Relaxed structures: Pa-3 CoS2(100) on P4/mmm TiAl(001)

1 cell of CoS2(100) on 4 of TiAl(001), with [001] along [100]; the film is strained by +2.0% and +2.0% in the plane and −2.2% along its normal. The learned potential PET-MAD placed the film on the substrate, for up to three pairs of terminations. DFT then relaxed up to 6 Å on each side of the interface, with the rest of the substrate held and the rest of the film rigid, and the same atoms of each slab alone.

The interface (12 Al, 10 Co, 20 S and 12 Ti atoms), relaxed in r2SCAN+rVV10:
54
Lattice="5.6124 0 0 0 5.6124 0 0 0 38.4" pbc="T T F"
Al 1.4 1.404 7.426
Al 4.207 1.404 7.426
Al 1.4 4.21 7.426
Al 4.207 4.21 7.426
Ti 2.805 0 9.338
Ti 5.611 0 9.338
Ti 2.805 2.806 9.338
Ti 5.611 2.806 9.338
Al 1.402 1.403 11.377
Al 4.208 1.403 11.377
Al 1.402 4.209 11.377
Al 4.208 4.209 11.377
Ti 2.846 0.012 13.398
Ti 0.026 2.788 13.359
Ti 2.832 2.823 13.359
Ti 0.04 5.599 13.398
Al 1.403 1.478 15.381
Al 4.334 1.459 15.355
Al 4.208 4.132 15.381
Al 1.529 4.151 15.354
Ti 2.942 0.372 17.214
Ti 0.136 5.236 17.214
Ti 5.499 2.215 17.952
Ti 2.693 3.393 17.951
S 1.42 0.489 18.97
S 4.227 5.118 18.97
Co 3.271 1.413 19.735
Co 0.465 4.194 19.734
S 5.248 2.208 20.301
S 2.442 3.398 20.301
S 2.67 0.751 21.831
S 5.476 4.856 21.831
Co 0.457 1.4 22.411
Co 3.263 4.207 22.411
S 3.872 2.007 23.03
S 1.065 3.6 23.03
S 1.083 0.785 24.555
S 3.889 4.822 24.555
Co 3.273 1.4 25.146
Co 0.467 4.207 25.146
S 5.464 2.016 25.737
S 2.658 3.591 25.737
S 2.658 0.785 27.248
S 5.464 4.822 27.248
Co 0.467 1.4 27.839
Co 3.273 4.207 27.839
S 3.889 2.016 28.429
S 1.083 3.591 28.429
S 1.083 0.785 29.941
S 3.889 4.822 29.941
Co 3.273 1.4 30.531
Co 0.467 4.207 30.531
S 5.464 2.016 31.122
S 2.658 3.591 31.122

The strained slab of Pa-3 CoS2(100) alone (10 Co and 20 S atoms), relaxed in r2SCAN+rVV10:
30
Lattice="5.6124 0 0 0 5.6124 0 0 0 25.6" pbc="T T F"
S 1.312 0.749 6.72
S 4.118 4.857 6.723
Co 3.411 1.338 7.422
Co 0.605 4.269 7.423
S 0.011 2.011 7.827
S 2.817 3.595 7.828
S 2.797 0.775 9.516
S 5.603 4.83 9.516
Co 0.6 1.405 10.082
Co 3.406 4.2 10.083
S 4.022 2.015 10.676
S 1.216 3.59 10.676
S 1.229 0.784 12.209
S 4.035 4.822 12.209
Co 3.42 1.4 12.8
Co 0.614 4.206 12.8
S 5.61 2.015 13.391
S 2.804 3.591 13.391
S 2.804 0.784 14.902
S 5.61 4.822 14.902
Co 0.614 1.4 15.493
Co 3.42 4.206 15.493
S 4.035 2.015 16.083
S 1.229 3.591 16.083
S 1.229 0.784 17.595
S 4.035 4.822 17.595
Co 3.42 1.4 18.186
Co 0.614 4.206 18.186
S 5.61 2.015 18.776
S 2.804 3.591 18.776
